Relaxed point defects in In4GeS4 (Pa-3)

Each is one defect in a periodic cell, named by the atoms that it adds and removes. Nearby atoms may have rearranged, and its site needn't be the most stable one. Unless it was free, the lattice is the bulk crystal's, which may come from another functional.

One In vacancy (Ge8In31S32, charge +1), loosely relaxed in r2SCAN:
71
Lattice="12.3044 0 0 0 12.3044 0 0 0 12.3044" pbc="T T T"
In 11.57 2.837 0.429
In 6.804 8.99 0.439
In 9.013 5.779 0.645
S 11.49 5.344 0.82
In 9.491 11.911 0.779
S 9.172 2.133 0.887
S 9.202 8.302 0.968
S 7.044 11.422 0.989
Ge 4.787 7.43 1.176
Ge 1.18 1.223 1.333
S 5.142 3.058 2.08
S 0.874 9.133 2.095
In 2.687 2.848 2.725
In 5.743 5.449 2.664
In 3.34 8.935 2.776
S 2.071 5.293 2.938
In 0.38 11.516 2.894
S 8.259 5.251 3.02
S 3.973 11.406 3.19
S 10.169 11.382 3.177
In 8.822 2.792 3.323
In 11.848 5.456 3.31
In 9.489 8.932 3.429
In 6.522 11.589 3.411
S 11.297 3.043 3.913
S 7.026 9.203 4.069
Ge 7.383 1.26 4.905
Ge 10.947 7.333 4.946
S 5.337 5.216 5.122
S 2.896 2.228 5.343
In 2.934 5.747 5.275
S 3.104 8.226 5.285
S 0.898 11.196 5.377
In 3.298 11.802 5.604
In 5.438 2.81 5.757
In 0.687 8.723 5.812
In 11.535 3.213 6.424
In 6.881 9.503 6.591
Ge 1.749 3.919 6.714
In 8.883 0.417 6.909
S 11.327 0.846 7.104
S 9.319 4.093 7.136
In 9.541 6.643 7.05
S 7.069 7.077 7.054
S 9.245 10.217 7.118
Ge 4.964 11.086 7.495
S 5.315 3.114 8.273
S 1.152 8.87 8.742
In 5.799 0.749 9.01
In 2.862 3.222 8.969
S 4.302 7.115 9.119
In 3.628 9.539 9.114
S 2.084 0.819 9.287
S 8.293 0.946 9.317
S 9.87 7.144 9.447
In 6.912 6.993 9.545
In 11.842 0.768 9.56
In 8.959 3.41 9.592
In 9.477 9.593 9.601
S 11.427 3.16 10.211
S 6.994 9.432 10.247
S 0.913 7.534 10.332
Ge 7.4 4.929 11.064
Ge 11 11.116 11.083
S 2.93 4.155 11.299
In 3.31 6.693 11.33
S 5.171 1.026 11.402
S 3.152 10.193 11.563
In 2.77 0.398 11.686
In 5.356 3.467 11.869
In 0.684 9.599 11.893

One In vacancy (Ge8In31S32, charge +3), loosely relaxed in r2SCAN:
71
Lattice="12.3044 0 0 0 12.3044 0 0 0 12.3044" pbc="T T T"
In 11.635 2.922 0.386
In 6.722 9.062 0.454
In 9.47 11.881 0.668
S 9.093 2.336 0.789
S 11.583 5.424 0.824
In 9.118 5.887 0.753
S 9.16 8.372 0.911
S 7.037 11.499 0.949
Ge 4.768 7.448 1.245
Ge 1.171 1.24 1.333
S 0.842 9.134 2.126
S 5.151 3.027 2.188
In 5.733 5.453 2.705
In 2.677 2.842 2.765
In 3.312 8.961 2.827
In 0.362 11.54 2.881
S 2.102 5.298 2.969
S 8.257 5.372 3.107
S 10.143 11.471 3.086
S 3.937 11.434 3.174
In 11.894 5.491 3.332
In 8.779 2.922 3.378
In 9.481 9.009 3.402
In 6.48 11.681 3.357
S 11.274 3.075 3.869
S 7.005 9.278 3.945
Ge 7.378 1.285 4.893
Ge 10.913 7.37 4.94
S 5.321 5.185 5.147
In 2.932 5.748 5.315
S 3.095 8.234 5.321
S 2.89 2.225 5.371
S 0.859 11.2 5.358
In 3.25 11.821 5.594
In 5.43 2.795 5.796
In 0.674 8.732 5.787
In 11.552 3.221 6.382
In 6.84 9.608 6.43
In 8.914 0.364 6.832
Ge 1.758 3.912 6.754
S 6.971 7.155 6.84
In 9.426 6.648 7.005
S 11.335 0.86 7.066
S 9.306 4.091 7.131
S 9.238 10.154 7.072
Ge 4.92 11.089 7.466
S 5.375 3.113 8.318
S 1.186 8.754 8.752
In 5.811 0.72 8.986
In 2.916 3.185 8.985
In 3.605 9.544 9.126
S 2.15 0.764 9.244
S 4.384 7.063 9.24
S 8.325 0.83 9.251
In 6.835 7.462 9.26
In 11.936 0.729 9.492
In 9.125 3.244 9.49
S 9.353 7.074 9.557
In 9.406 9.688 9.592
S 11.578 3.127 10.154
S 6.924 9.721 10.266
S 0.903 7.448 10.365
Ge 11.069 11.098 11.03
S 3.077 4.101 11.334
S 5.129 0.881 11.376
In 3.302 6.654 11.451
S 3.131 10.138 11.576
In 2.718 0.348 11.677
Ge 7.93 3.984 11.693
In 0.679 9.52 11.923
In 5.389 3.244 11.994

One In vacancy (Ge8In31S32, charge -1), relaxed in r2SCAN:
71
Lattice="12.3044 0 0 0 12.3044 0 0 0 12.3044" pbc="T T T"
In 11.563 2.819 0.413
In 6.826 8.974 0.441
In 8.967 5.76 0.658
In 9.534 11.869 0.748
S 9.177 2.096 0.899
S 11.395 5.265 0.924
S 9.217 8.279 0.981
S 7.084 11.404 0.986
Ge 1.213 1.253 1.247
Ge 4.834 7.427 1.196
S 5.154 3.078 2.099
S 0.914 9.194 2.086
In 2.681 2.88 2.687
In 5.751 5.476 2.703
In 3.351 8.952 2.751
In 0.423 11.56 2.766
S 2.051 5.316 2.924
S 8.255 5.221 3.044
S 4.041 11.428 3.143
S 10.204 11.383 3.147
In 8.855 2.767 3.333
In 11.816 5.496 3.382
In 9.538 8.921 3.441
In 6.567 11.585 3.405
S 11.316 3.051 3.945
S 7.073 9.216 4.086
Ge 7.386 1.268 4.91
Ge 11.068 7.459 4.998
S 5.293 5.258 5.148
S 3.081 8.293 5.245
S 0.942 11.413 5.192
S 2.914 2.284 5.32
In 2.879 5.827 5.26
In 3.348 11.804 5.562
In 5.436 2.841 5.735
In 0.688 9.001 5.931
In 11.566 3.188 6.456
In 6.855 9.497 6.61
Ge 1.768 3.956 6.714
In 8.869 0.412 6.923
S 11.314 0.82 7.107
S 9.358 4.122 7.122
In 9.623 6.702 7.074
S 7.118 7.072 7.061
S 9.22 10.215 7.142
Ge 4.884 10.986 7.533
S 5.334 3.067 8.257
S 0.87 9.428 8.322
In 3.245 9.458 8.943
In 5.769 0.676 8.987
In 2.891 3.28 8.977
S 2.105 0.874 9.22
S 4.177 7.097 9.194
S 8.268 0.965 9.31
In 6.761 7 9.53
S 9.917 7.105 9.483
In 11.874 0.668 9.552
In 8.97 3.432 9.561
In 9.531 9.542 9.623
S 11.417 3.086 10.193
S 7.029 9.414 10.253
Ge 7.392 4.936 11.032
S 0.916 7.066 11.09
Ge 11.089 11.019 11.112
S 3.03 4.07 11.332
S 5.189 0.957 11.394
S 3.105 10.188 11.422
In 3.242 6.659 11.509
In 2.765 0.37 11.607
In 0.712 9.348 11.806
In 5.42 3.396 11.868

One In vacancy (Ge8In31S32, charge -3), relaxed in r2SCAN:
71
Lattice="12.3044 0 0 0 12.3044 0 0 0 12.3044" pbc="T T T"
In 11.718 2.671 0.508
In 6.866 8.897 0.471
In 8.912 5.691 0.733
In 9.522 11.877 0.742
S 9.227 2.081 0.924
S 11.318 5.171 0.895
S 9.261 8.227 0.945
S 7.085 11.343 0.939
Ge 4.891 7.343 1.281
Ge 1.615 1.617 1.618
S 5.411 2.923 2.054
S 0.927 9.222 2.078
In 5.663 5.255 2.714
In 0.509 11.714 2.662
In 3.347 8.825 2.798
S 2.064 5.425 2.92
S 8.22 5.266 3.125
S 4.055 11.292 3.079
S 10.24 11.363 3.093
In 8.833 2.804 3.343
In 11.947 5.45 3.29
In 9.577 8.934 3.394
In 6.549 11.59 3.372
S 11.299 3.092 4.044
S 7.119 9.212 4.07
Ge 7.349 1.287 4.885
Ge 11.066 7.375 4.87
S 5.184 5.176 5.168
S 0.895 11.318 5.163
In 2.728 5.658 5.253
S 3.138 8.215 5.263
S 2.923 2.063 5.403
In 3.292 11.945 5.434
In 5.257 2.721 5.654
In 0.746 8.91 5.688
In 11.583 3.38 6.541
In 6.857 9.533 6.584
In 8.898 0.476 6.863
In 9.528 6.59 6.851
S 11.345 0.946 7.08
S 9.204 4.078 7.118
S 7.089 7.093 7.087
S 9.231 10.246 7.106
Ge 1.287 4.885 7.337
Ge 4.87 11.067 7.362
S 5.267 3.126 8.213
S 0.948 9.258 8.228
In 2.804 3.347 8.825
In 5.688 0.738 8.908
In 0.476 6.862 8.889
In 3.396 9.583 8.93
S 2.085 0.931 9.226
S 4.073 7.127 9.204
S 10.246 7.11 9.222
S 8.225 0.951 9.256
In 11.878 0.751 9.519
In 6.586 6.858 9.525
In 8.935 3.399 9.576
In 9.55 9.554 9.55
S 11.364 3.102 10.241
S 7.105 9.23 10.241
Ge 7.369 4.875 11.059
Ge 11.066 11.063 11.057
S 5.165 0.898 11.315
S 3.089 4.052 11.291
S 0.948 7.08 11.335
S 3.099 10.241 11.361
In 3.38 6.547 11.583
In 2.667 0.509 11.717
In 5.445 3.293 11.938
In 0.748 9.518 11.872

One In vacancy (Ge8In31S32, charge -2, atomic moments summing to 0.5 μB), relaxed in r2SCAN:
71
Lattice="12.3044 0 0 0 12.3044 0 0 0 12.3044" pbc="T T T"
In 11.562 2.803 0.461
In 6.866 8.906 0.468
In 8.894 5.727 0.742
In 9.522 11.878 0.752
S 9.182 2.089 0.937
S 11.324 5.234 0.913
S 9.266 8.251 0.954
S 7.089 11.349 0.951
Ge 1.216 1.218 1.216
Ge 4.903 7.34 1.286
S 5.403 2.927 2.057
S 0.942 9.179 2.082
In 5.664 5.259 2.726
In 3.377 8.811 2.828
In 0.461 11.56 2.794
S 2.069 5.424 2.923
S 8.223 5.287 3.134
S 4.035 11.298 3.074
S 10.228 11.364 3.117
In 11.96 5.459 3.329
In 8.825 2.831 3.376
In 9.548 8.919 3.413
In 6.534 11.607 3.377
S 11.309 3.087 4.027
S 7.102 9.226 4.076
Ge 7.346 1.293 4.899
Ge 11.061 7.385 4.891
S 5.191 5.183 5.179
S 0.915 11.325 5.225
In 2.74 5.663 5.257
S 3.148 8.222 5.289
S 2.928 2.069 5.389
In 3.334 11.961 5.442
In 5.259 2.732 5.66
In 0.753 8.892 5.723
In 11.601 3.383 6.529
In 6.878 9.534 6.594
In 8.907 0.474 6.866
In 9.53 6.6 6.873
S 11.352 0.955 7.083
S 9.218 4.085 7.102
S 7.092 7.097 7.093
S 9.25 10.249 7.116
Ge 1.293 4.898 7.334
Ge 4.889 11.063 7.373
S 5.289 3.138 8.22
S 0.959 9.265 8.25
In 2.832 3.385 8.82
In 5.724 0.748 8.888
In 0.472 6.865 8.897
In 3.416 9.551 8.914
S 2.091 0.948 9.18
S 4.079 7.105 9.216
S 10.247 7.116 9.245
S 8.248 0.961 9.265
In 11.879 0.757 9.519
In 8.92 3.417 9.547
In 6.595 6.879 9.53
In 9.566 9.563 9.561
S 11.367 3.123 10.228
S 7.119 9.251 10.243
Ge 7.381 4.895 11.056
Ge 11.082 11.082 11.076
S 5.229 0.914 11.319
S 3.086 4.035 11.302
S 0.958 7.084 11.339
S 3.122 10.229 11.362
In 2.799 0.459 11.56
In 3.384 6.536 11.598
In 5.456 3.331 11.95
In 0.756 9.518 11.871

One Ge vacancy (Ge7In32S32, charge +2), loosely relaxed in r2SCAN:
71
Lattice="12.3044 0 0 0 12.3044 0 0 0 12.3044" pbc="T T T"
In 11.425 2.92 0.381
In 6.904 8.92 0.419
In 8.924 5.756 0.74
In 9.524 11.811 0.685
S 9.296 8.261 0.946
S 7.1 11.357 0.933
S 9.218 2.037 0.986
S 11.4 5.29 0.964
Ge 4.936 7.37 1.217
S 5.186 2.997 2.041
S 1 9.207 2.032
In 3.464 8.894 2.742
In 2.791 2.759 2.755
In 5.726 5.401 2.766
In 0.441 11.451 2.868
S 2.057 5.156 2.989
S 4.065 11.355 3.024
S 8.24 5.183 3.102
S 10.256 11.403 3.08
In 11.842 5.421 3.433
In 9.55 8.913 3.402
In 6.587 11.574 3.362
In 8.908 2.745 3.455
S 11.368 3.027 4.05
S 7.106 9.202 4.054
Ge 7.378 1.226 4.925
Ge 11.054 7.426 4.937
S 3 2.046 5.155
S 5.201 5.191 5.187
S 3.115 8.22 5.18
S 0.977 11.395 5.256
In 2.776 5.707 5.395
In 3.439 11.833 5.418
In 5.401 2.769 5.717
In 0.754 8.925 5.737
In 11.571 3.368 6.575
In 6.907 9.517 6.576
In 8.914 0.423 6.906
In 9.507 6.584 6.894
S 11.355 0.937 7.082
S 9.196 4.063 7.091
S 7.075 7.084 7.075
S 9.281 10.214 7.084
Ge 1.229 4.922 7.369
Ge 4.943 11.054 7.42
S 5.18 3.103 8.232
S 0.957 9.301 8.246
In 5.736 0.743 8.934
In 2.741 3.451 8.909
In 0.428 6.909 8.901
In 3.411 9.554 8.912
S 2.052 0.992 9.246
S 4.059 7.106 9.196
S 8.249 0.955 9.294
S 10.216 7.08 9.265
In 11.829 0.694 9.505
In 8.902 3.412 9.533
In 6.58 6.906 9.509
In 9.531 9.521 9.523
S 11.405 3.101 10.211
S 7.09 9.279 10.21
Ge 7.422 4.944 11.046
Ge 11.04 11.03 11.018
S 0.942 7.102 11.337
S 5.256 0.978 11.398
S 3.023 4.063 11.37
S 3.106 10.252 11.404
In 2.857 0.445 11.525
In 3.369 6.586 11.568
In 5.422 3.436 11.826
In 0.715 9.527 11.806

One Ge vacancy (Ge7In32S32, charge +4), relaxed in r2SCAN:
71
Lattice="12.3044 0 0 0 12.3044 0 0 0 12.3044" pbc="T T T"
In 10.818 3.236 0.113
In 6.825 8.994 0.354
In 8.911 5.924 0.706
In 9.515 11.775 0.702
S 11.381 5.395 0.948
S 9.231 8.38 0.943
S 7.08 11.394 0.943
S 9.02 1.996 1.039
Ge 4.918 7.417 1.201
S 5.414 3.074 2.019
S 1.047 9.007 1.991
In 5.942 5.517 2.674
In 3.516 8.91 2.821
S 3.997 11.399 2.999
S 8.38 5.311 3.14
S 2.029 5.414 3.076
In 0.124 10.811 3.221
S 10.093 11.36 3.155
In 3.424 3.422 3.418
In 11.802 5.416 3.438
In 6.515 11.586 3.359
In 8.92 2.824 3.505
In 9.364 8.838 3.452
S 11.408 3.01 3.986
S 6.952 9.183 4.062
Ge 7.427 1.206 4.908
Ge 11.037 7.447 4.931
S 4.998 4.991 4.985
S 3.158 8.376 5.312
S 3.082 2.028 5.408
S 0.953 11.38 5.38
In 3.445 11.8 5.407
In 2.688 5.938 5.517
In 5.526 2.683 5.934
In 0.72 8.908 5.916
In 11.581 3.365 6.508
In 6.871 9.47 6.594
In 8.994 0.359 6.823
S 9.177 4.072 6.95
In 9.469 6.604 6.863
S 7.005 7.007 7.003
S 11.397 0.946 7.069
S 9.277 10.15 7.054
Ge 1.209 4.909 7.411
Ge 4.934 11.035 7.435
S 5.319 3.15 8.371
S 0.95 9.233 8.377
In 3.458 9.367 8.835
In 5.92 0.714 8.899
In 2.83 3.517 8.91
S 2.001 1.051 9.015
In 0.36 6.826 8.979
S 8.379 0.949 9.23
S 4.068 6.956 9.176
S 10.153 7.06 9.266
In 8.835 3.457 9.361
In 11.78 0.713 9.506
In 6.601 6.874 9.466
In 9.518 9.517 9.509
S 11.363 3.168 10.082
S 7.063 9.277 10.146
In 3.232 0.126 10.816
Ge 7.442 4.94 11.03
Ge 11.039 11.031 11.022
S 5.393 0.955 11.371
S 3.011 3.997 11.399
S 0.95 7.074 11.38
S 3.168 10.095 11.36
In 3.366 6.516 11.58
In 5.419 3.444 11.795
In 0.715 9.509 11.771

One Ge vacancy (Ge7In32S32, charge -2), relaxed in r2SCAN:
71
Lattice="12.3044 0 0 0 12.3044 0 0 0 12.3044" pbc="T T T"
In 6.885 8.951 0.445
In 8.936 5.707 0.761
In 9.553 11.856 0.809
In 11.916 2.735 0.901
S 7.097 11.382 0.942
S 9.378 2.08 1.01
S 11.349 5.259 0.976
S 9.247 8.23 0.972
Ge 4.906 7.419 1.234
In 2.522 2.68 2.018
S 5.165 3.054 1.978
S 0.891 9.078 2.091
In 0.464 11.731 2.418
In 5.671 5.397 2.712
In 3.313 8.837 2.735
S 2.063 5.197 2.958
S 4.126 11.237 3.007
S 8.183 5.18 3.11
S 10.16 11.318 3.178
In 8.88 2.732 3.399
In 11.892 5.504 3.373
In 9.548 8.904 3.424
In 6.639 11.498 3.388
S 11.307 3.115 4.116
S 7.079 9.116 4.083
S 2.913 2.038 4.701
Ge 7.367 1.216 4.909
Ge 11.06 7.42 4.946
S 0.894 11.361 5.036
S 5.197 5.164 5.154
S 3.08 8.163 5.188
In 2.751 5.623 5.335
In 3.284 11.897 5.295
In 5.228 2.687 5.48
In 0.734 8.99 5.672
In 11.582 3.365 6.623
In 6.835 9.537 6.586
In 8.963 0.478 6.902
In 9.531 6.58 6.902
S 7.09 7.093 7.09
S 9.216 10.245 7.108
S 11.42 0.935 7.199
S 9.226 4.07 7.196
Ge 4.841 11.119 7.323
Ge 1.269 4.875 7.394
S 5.037 3.049 8.029
S 0.95 9.306 8.215
In 5.698 0.776 8.857
In 0.473 6.916 8.871
In 2.669 3.313 8.975
In 3.382 9.672 8.958
S 8.229 0.995 9.249
S 4.092 7.195 9.166
S 10.252 7.125 9.256
In 6.597 6.902 9.524
S 2.107 0.945 9.629
In 9.558 9.574 9.556
In 11.902 0.756 9.677
In 9.056 3.395 9.67
S 7.102 9.276 10.223
S 11.436 3.083 10.457
Ge 7.457 4.938 11.041
Ge 11.059 11.032 11.114
S 5.338 0.973 11.287
S 3.15 4.154 11.327
S 0.964 7.078 11.305
S 3.126 10.232 11.429
In 3.408 6.667 11.534
In 5.522 3.374 11.807
In 0.751 9.504 11.912
In 2.935 0.503 12.182

One Ge vacancy (Ge7In32S32, charge -4), relaxed in r2SCAN:
71
Lattice="12.3044 0 0 0 12.3044 0 0 0 12.3044" pbc="T T T"
In 6.881 8.925 0.464
In 12.011 2.509 0.567
In 8.965 5.668 0.738
In 9.562 11.913 0.795
S 9.238 2.098 0.92
S 11.343 5.149 0.927
S 7.101 11.359 0.933
S 9.252 8.215 0.956
Ge 4.893 7.395 1.263
S 5.216 3.016 2.069
S 0.932 9.223 2.091
In 2.429 2.423 2.428
In 0.586 12.008 2.495
In 5.679 5.349 2.733
In 3.328 8.906 2.733
S 2.075 5.209 3.005
S 8.214 5.201 3.11
S 4.122 11.313 3.096
S 10.161 11.356 3.161
In 8.909 2.741 3.316
In 11.905 5.45 3.296
In 9.579 8.948 3.397
In 6.636 11.549 3.38
S 11.318 3.1 4.105
S 7.105 9.162 4.089
Ge 7.401 1.267 4.88
Ge 11.086 7.399 4.873
S 0.93 11.342 5.143
S 3.011 2.073 5.207
S 5.202 5.193 5.189
S 3.126 8.199 5.192
In 2.745 5.667 5.338
In 3.303 11.9 5.445
In 5.348 2.735 5.661
In 0.755 8.961 5.663
In 11.547 3.388 6.621
In 6.86 9.55 6.599
In 8.926 0.47 6.873
In 9.546 6.607 6.852
S 11.361 0.942 7.095
S 9.156 4.099 7.095
S 7.106 7.11 7.102
S 9.241 10.243 7.115
Ge 1.27 4.884 7.384
Ge 4.873 11.082 7.397
S 5.209 3.115 8.197
S 0.966 9.245 8.213
In 2.75 3.329 8.896
In 0.473 6.874 8.918
In 5.669 0.747 8.962
In 3.402 9.577 8.952
S 2.102 0.937 9.24
S 8.217 0.967 9.245
S 4.097 7.104 9.158
S 10.247 7.122 9.229
In 6.605 6.86 9.54
In 11.913 0.807 9.557
In 8.948 3.407 9.569
In 9.588 9.586 9.578
S 11.358 3.175 10.158
S 7.123 9.238 10.237
Ge 7.396 4.879 11.076
Ge 11.103 11.099 11.093
S 5.144 0.933 11.342
S 3.103 4.121 11.307
S 0.944 7.095 11.351
S 3.166 10.176 11.358
In 3.388 6.633 11.547
In 5.452 3.303 11.899
In 0.805 9.558 11.907
In 2.502 0.599 12.009

One Ge vacancy (Ge7In32S32, charge +3, atomic moments summing to 0.5 μB), loosely relaxed in r2SCAN:
71
Lattice="12.3044 0 0 0 12.3044 0 0 0 12.3044" pbc="T T T"
In 10.91 3.199 0.116
In 6.836 9 0.33
In 8.911 5.892 0.675
In 9.546 11.773 0.65
S 11.39 5.384 0.942
S 9.237 8.356 0.922
S 7.107 11.404 0.907
S 9.073 1.997 1.029
Ge 4.93 7.415 1.17
S 5.424 3.082 2.017
S 1.045 9.007 1.974
In 5.951 5.524 2.663
In 3.513 8.899 2.782
S 4.014 11.391 2.972
S 8.391 5.299 3.124
S 2.032 5.411 3.083
S 10.125 11.356 3.11
In 0.176 10.871 3.16
In 6.537 11.593 3.327
In 3.437 3.424 3.414
In 11.804 5.417 3.437
In 9.398 8.842 3.422
In 8.923 2.811 3.5
S 11.409 3.013 3.992
S 6.983 9.192 4.035
Ge 7.43 1.2 4.912
Ge 11.038 7.445 4.93
S 5.006 4.987 4.981
S 3.159 8.37 5.275
S 0.965 11.392 5.348
S 3.083 2.016 5.391
In 3.466 11.786 5.386
In 2.697 5.934 5.532
In 5.525 2.67 5.946
In 0.728 8.918 5.885
In 11.583 3.357 6.52
In 6.875 9.477 6.574
In 8.938 0.355 6.884
In 9.473 6.583 6.865
S 9.176 4.054 6.966
S 7.014 7.011 6.986
S 9.28 10.147 7.044
S 11.354 0.938 7.056
Ge 1.222 4.89 7.428
Ge 4.94 11.036 7.416
S 0.945 9.245 8.344
S 5.278 3.141 8.372
In 2.78 3.412 8.922
In 3.445 9.494 8.899
In 5.755 0.686 8.979
In 0.378 6.838 8.962
S 2.114 0.951 9.103
S 4.058 7.033 9.149
S 8.273 0.921 9.26
S 10.166 7.054 9.255
In 8.823 3.396 9.382
In 6.577 6.869 9.449
In 11.916 0.689 9.462
In 9.549 9.516 9.5
S 11.364 3.128 10.067
S 7.09 9.265 10.126
Ge 7.419 4.921 11.01
Ge 11.095 11.031 10.985
S 3.193 10.178 11.349
S 5.25 0.935 11.395
S 3.019 4.028 11.388
S 0.955 7.077 11.364
In 2.815 0.404 11.479
In 3.377 6.541 11.534
In 0.799 9.529 11.736
In 5.419 3.384 11.775

One Ge vacancy (Ge7In32S32, charge +1, atomic moments summing to 0.6 μB), relaxed in r2SCAN:
71
Lattice="12.3044 0 0 0 12.3044 0 0 0 12.3044" pbc="T T T"
In 6.905 8.96 0.406
In 12.047 2.941 0.713
In 9.586 11.877 0.677
In 8.909 5.692 0.761
S 7.148 11.406 0.919
S 9.631 2.068 1.028
S 11.358 5.345 1.011
S 9.251 8.225 0.989
Ge 4.948 7.38 1.194
S 4.888 3.016 1.97
S 1.038 9.026 1.97
In 2.329 2.944 2.411
In 5.636 5.337 2.691
In 3.503 8.852 2.796
S 2.022 5.407 3.023
S 4.022 11.338 2.954
S 8.149 5.116 3.087
S 10.09 11.315 3.142
In 0.132 10.835 3.203
In 6.549 11.579 3.339
In 8.963 2.716 3.403
In 11.823 5.551 3.438
In 9.374 8.801 3.448
S 11.365 3.148 4.126
S 6.965 9.175 4.055
Ge 7.359 1.251 4.878
S 2.884 2.101 4.896
Ge 11.009 7.466 5.001
S 5.199 5.215 5.139
S 3.124 8.256 5.253
In 3.405 11.945 5.32
In 2.783 5.724 5.407
S 0.939 11.356 5.383
In 5.276 2.759 5.524
In 0.762 8.863 5.9
In 11.578 3.41 6.627
In 6.874 9.536 6.585
In 8.896 0.489 6.908
In 9.516 6.574 6.965
S 11.337 0.985 7.131
S 7.088 7.096 7.077
S 9.25 10.259 7.072
S 9.228 4.074 7.233
Ge 4.916 11.123 7.343
Ge 1.248 4.93 7.378
S 5.165 3.107 8.063
S 0.975 9.257 8.354
In 2.757 3.389 8.827
In 5.762 0.799 8.856
In 3.474 9.568 8.881
In 0.438 6.844 8.974
S 2.119 0.929 9.081
S 4.108 7.11 9.143
S 8.275 0.968 9.304
S 10.23 7.126 9.316
In 6.622 6.872 9.514
In 9.55 9.578 9.514
In 11.925 0.771 9.552
In 9.071 3.383 9.702
S 7.11 9.267 10.194
S 11.55 3.103 10.417
Ge 11.095 11.059 11.01
Ge 7.426 4.897 11.065
S 5.288 0.96 11.292
S 3.049 4.095 11.254
S 3.186 10.194 11.343
S 0.97 7.075 11.386
In 2.855 0.431 11.465
In 3.411 6.615 11.512
In 0.787 9.535 11.723
In 5.405 3.389 11.808

One Ge vacancy (Ge7In32S32, charge -1, atomic moments summing to 0.6 μB), relaxed in r2SCAN:
71
Lattice="12.3044 0 0 0 12.3044 0 0 0 12.3044" pbc="T T T"
In 6.893 8.976 0.446
In 11.992 2.972 0.739
In 8.875 5.718 0.776
In 9.63 11.846 0.774
S 7.167 11.417 0.934
S 9.582 2.082 1.012
S 11.322 5.386 1.013
S 9.243 8.234 0.979
Ge 4.924 7.394 1.205
S 4.898 3.016 1.977
S 0.956 9.07 2.062
In 2.302 2.922 2.26
In 0.634 11.609 2.5
In 5.603 5.344 2.699
In 3.383 8.819 2.755
S 2.019 5.384 3.02
S 4.121 11.259 2.996
S 8.118 5.094 3.086
S 10.312 11.345 3.124
In 8.946 2.691 3.395
In 11.825 5.552 3.436
In 9.581 8.951 3.415
In 6.628 11.53 3.369
S 11.348 3.139 4.121
S 7.118 9.162 4.065
S 2.88 2.078 4.796
Ge 7.371 1.227 4.903
Ge 11.032 7.469 4.988
S 0.927 11.377 5.077
S 5.187 5.175 5.153
S 3.118 8.211 5.223
In 3.326 11.91 5.312
In 2.761 5.682 5.411
In 5.238 2.705 5.505
In 0.752 8.986 5.688
In 11.585 3.371 6.628
In 6.864 9.538 6.575
In 8.92 0.478 6.933
In 9.521 6.582 6.93
S 7.086 7.092 7.084
S 9.232 10.251 7.115
S 11.38 0.942 7.174
S 9.237 4.067 7.229
Ge 4.873 11.108 7.329
Ge 1.259 4.877 7.408
S 5.069 3.038 8.058
S 0.952 9.292 8.217
In 5.688 0.752 8.902
In 2.681 3.296 8.932
In 0.453 6.904 8.875
In 3.402 9.605 8.895
S 4.091 7.131 9.121
S 8.228 0.983 9.3
S 10.237 7.11 9.286
S 2.119 0.889 9.448
In 6.594 6.878 9.519
In 11.928 0.715 9.62
In 9.554 9.559 9.557
In 9.049 3.385 9.702
S 7.103 9.255 10.222
S 11.5 3.075 10.431
Ge 7.406 4.899 11.068
Ge 11.097 11.008 11.076
S 5.224 0.933 11.324
S 3.074 4.128 11.303
S 0.96 7.025 11.304
S 3.162 10.106 11.371
In 3.411 6.652 11.497
In 5.415 3.345 11.811
In 0.77 9.449 11.859
In 2.767 0.337 12.011

One Ge vacancy (Ge7In32S32, charge -3, atomic moments summing to 0.6 μB), relaxed in r2SCAN:
71
Lattice="12.3044 0 0 0 12.3044 0 0 0 12.3044" pbc="T T T"
In 11.856 2.457 0.525
In 6.894 8.899 0.461
In 8.975 5.675 0.73
In 9.528 11.916 0.763
S 9.146 2.097 0.899
S 11.348 5.095 0.905
S 9.275 8.219 0.947
S 7.086 11.333 0.943
Ge 4.877 7.399 1.258
S 5.206 2.995 2.054
S 0.933 9.446 2.097
In 2.569 2.219 2.487
In 5.651 5.349 2.733
In 3.32 8.947 2.698
In 0.527 12.101 2.765
S 2.055 4.972 2.969
S 8.188 5.2 3.089
S 4.13 11.328 3.115
S 10.189 11.39 3.135
In 8.874 2.744 3.309
In 11.896 5.385 3.285
In 9.613 8.955 3.385
In 6.643 11.547 3.388
S 11.281 3.063 4.104
S 7.141 9.167 4.083
Ge 7.413 1.255 4.887
Ge 11.095 7.37 4.853
S 3.097 8.131 5.119
S 3.035 2.028 5.188
S 5.188 5.179 5.184
In 2.721 5.597 5.29
S 0.949 11.315 5.268
In 3.343 11.854 5.483
In 5.376 2.73 5.664
In 0.764 8.904 5.686
In 11.527 3.399 6.62
In 6.888 9.541 6.59
In 9.541 6.598 6.841
In 8.942 0.463 6.873
S 11.372 0.954 7.086
S 9.138 4.094 7.087
S 7.101 7.104 7.092
S 9.264 10.235 7.103
Ge 1.248 4.902 7.375
Ge 4.912 11.062 7.421
S 5.201 3.119 8.186
S 0.982 9.239 8.226
In 5.699 0.758 8.936
In 2.745 3.365 8.879
In 0.47 6.882 8.945
In 3.406 9.614 8.993
S 8.232 0.972 9.24
S 4.081 7.142 9.191
S 10.241 7.119 9.221
S 2.103 0.97 9.278
In 11.898 0.816 9.546
In 6.592 6.879 9.53
In 8.938 3.416 9.559
In 9.583 9.577 9.564
S 11.348 3.181 10.162
S 7.127 9.249 10.237
Ge 7.409 4.912 11.062
Ge 11.072 11.117 11.067
S 5.218 0.956 11.33
S 3.101 4.113 11.304
S 0.939 7.152 11.387
S 3.131 10.309 11.385
In 3.372 6.617 11.562
In 2.645 0.728 11.931
In 5.474 3.341 11.879
In 0.782 9.626 11.896
